Relaxed structures: Im-3m W(100) on I-42d SiO2(001)

5 cells of W(100) on 2 of SiO2(001), with [012] along [110]; the film is strained by −2.2% and −2.2% in the plane and +1.7% along its normal. The learned potential PET-MAD placed the film on the substrate, for up to three pairs of terminations. DFT then relaxed up to 6 Å on each side of the interface, with the rest of the substrate held and the rest of the film rigid, and the same atoms of each slab alone.

The strained slab of Im-3m W(100) alone (W40), relaxed in r2SCAN+rVV10:
40
Lattice="4.8856 4.8856 0 -4.8856 4.8856 0 0 0 25.6" pbc="T T F"
W -3.114 3.704 7.144
W 0.8 1.493 7.286
W -0.448 4.646 7.282
W 2.749 5.911 7.287
W -0.892 7.642 7.284
W 1.775 3.701 8.688
W -1.135 2.722 8.836
W -2.135 5.678 8.826
W 0.798 6.61 8.825
W -0.203 9.567 8.836
W 0.805 1.761 10.441
W -3.111 3.702 10.42
W -0.169 4.673 10.439
W 2.745 5.643 10.441
W -1.168 7.616 10.438
W -1.151 2.717 12.037
W 1.775 3.702 12.038
W -2.126 5.662 12.036
W 0.789 6.627 12.036
W -0.185 9.573 12.037
W 0.798 1.748 13.653
W -3.111 3.702 13.653
W -0.179 4.679 13.653
W 2.752 5.656 13.653
W -1.157 7.61 13.653
W -1.156 2.725 15.232
W 1.775 3.702 15.232
W -2.133 5.656 15.232
W 0.798 6.633 15.232
W -0.179 9.565 15.232
W 0.799 1.749 16.891
W -3.109 3.704 16.891
W -0.178 4.681 16.891
W 2.753 5.658 16.891
W -1.155 7.612 16.891
W -1.155 2.732 18.346
W 1.776 3.709 18.346
W -2.132 5.664 18.346
W 0.799 6.641 18.346
W -0.178 9.572 18.346
